Relaxed crystal structures

Co21Ga2B6 (Fm-3m), relaxed in revTPSS:
{"group": "Fm-3m", "cell": {"a": 10.315}, "sites": [["Co", "4a", 0, 0, 0], ["Co", "32f", 0.382, 0.382, 0.382], ["Co", "48h", 0, 0.1691, 0.1691], ["Ga", "8c", 0.25, 0.25, 0.25], ["B", "24e", 0.2761, 0, 0]]}
